Relaxed crystal structures

WMoTc2 (Fm-3m), relaxed in r2SCAN:
{"group": "Fm-3m", "cell": {"a": 6.221}, "sites": [["Mo", "4a", 0, 0, 0], ["Tc", "8c", 0.25, 0.25, 0.25], ["W", "4b", 0.5, 0.5, 0.5]]}

NbWTc2 (Fm-3m), relaxed in r2SCAN:
{"group": "Fm-3m", "cell": {"a": 6.286}, "sites": [["Nb", "4a", 0, 0, 0], ["Tc", "8c", 0.25, 0.25, 0.25], ["W", "4b", 0.5, 0.5, 0.5]]}

WMo2Tc (Fm-3m), relaxed in r2SCAN:
{"group": "Fm-3m", "cell": {"a": 6.268}, "sites": [["Tc", "4a", 0, 0, 0], ["Mo", "8c", 0.25, 0.25, 0.25], ["W", "4b", 0.5, 0.5, 0.5]]}

W2MoTc (Fm-3m), relaxed in r2SCAN:
{"group": "Fm-3m", "cell": {"a": 6.272}, "sites": [["Tc", "4a", 0, 0, 0], ["W", "8c", 0.25, 0.25, 0.25], ["Mo", "4b", 0.5, 0.5, 0.5]]}

WMo2Re (Fm-3m), relaxed in r2SCAN:
{"group": "Fm-3m", "cell": {"a": 6.281}, "sites": [["Re", "4a", 0, 0, 0], ["Mo", "8c", 0.25, 0.25, 0.25], ["W", "4b", 0.5, 0.5, 0.5]]}

W2ReTc (Fm-3m), relaxed in PBEsol:
{"group": "Fm-3m", "cell": {"a": 6.219}, "sites": [["Tc", "4a", 0, 0, 0], ["W", "8c", 0.25, 0.25, 0.25], ["Re", "4b", 0.5, 0.5, 0.5]]}

W2ReTc (Fm-3m), relaxed in r2SCAN:
{"group": "Fm-3m", "cell": {"a": 6.246}, "sites": [["Tc", "4a", 0, 0, 0], ["W", "8c", 0.25, 0.25, 0.25], ["Re", "4b", 0.5, 0.5, 0.5]]}

W3Tc (Fm-3m), relaxed in r2SCAN:
{"group": "Fm-3m", "cell": {"a": 6.285}, "sites": [["Tc", "4a", 0, 0, 0], ["W", "8c", 0.25, 0.25, 0.25], ["W", "4b", 0.5, 0.5, 0.5]]}

W2MoTc (Fm-3m), relaxed in PBEsol:
{"group": "Fm-3m", "cell": {"a": 6.24}, "sites": [["Tc", "4a", 0, 0, 0], ["W", "8c", 0.25, 0.25, 0.25], ["Mo", "4b", 0.5, 0.5, 0.5]]}

VWTc2 (Fm-3m), relaxed in PBEsol:
{"group": "Fm-3m", "cell": {"a": 6.099}, "sites": [["V", "4a", 0, 0, 0], ["Tc", "8c", 0.25, 0.25, 0.25], ["W", "4b", 0.5, 0.5, 0.5]]}

Ti2WRe (Fm-3m), relaxed in PBEsol:
{"group": "Fm-3m", "cell": {"a": 6.22}, "sites": [["Re", "4a", 0, 0, 0], ["Ti", "8c", 0.25, 0.25, 0.25], ["W", "4b", 0.5, 0.5, 0.5]]}

TiTa2W (Fm-3m), relaxed in r2SCAN:
{"group": "Fm-3m", "cell": {"a": 6.493}, "sites": [["Ti", "4a", 0, 0, 0], ["Ta", "8c", 0.25, 0.25, 0.25], ["W", "4b", 0.5, 0.5, 0.5]]}

ZrNb2W (Fm-3m), relaxed in PBEsol:
{"group": "Fm-3m", "cell": {"a": 6.568}, "sites": [["Zr", "4a", 0, 0, 0], ["Nb", "8c", 0.25, 0.25, 0.25], ["W", "4b", 0.5, 0.5, 0.5]]}

VWTc2 (Fm-3m), relaxed in r2SCAN:
{"group": "Fm-3m", "cell": {"a": 6.133}, "sites": [["V", "4a", 0, 0, 0], ["Tc", "8c", 0.25, 0.25, 0.25], ["W", "4b", 0.5, 0.5, 0.5]]}

Nb3W (Immm), relaxed in r2SCAN:
{"group": "Immm", "cell": {"a": 3.252, "b": 4.604, "c": 9.302}, "sites": [["W", "2a", 0, 0, 0], ["Nb", "2c", 0.5, 0.5, 0], ["Nb", "4j", 0.5, 0, 0.243]]}

Nb3W (Pmma), relaxed in r2SCAN:
{"group": "Pmma", "cell": {"a": 4.602, "b": 4.602, "c": 6.551}, "sites": [["W", "2e", 0.25, 0, 0.1202], ["Nb", "2e", 0.25, 0, 0.6284], ["Nb", "2f", 0.25, 0.5, 0.8785], ["Nb", "2f", 0.25, 0.5, 0.3707]]}
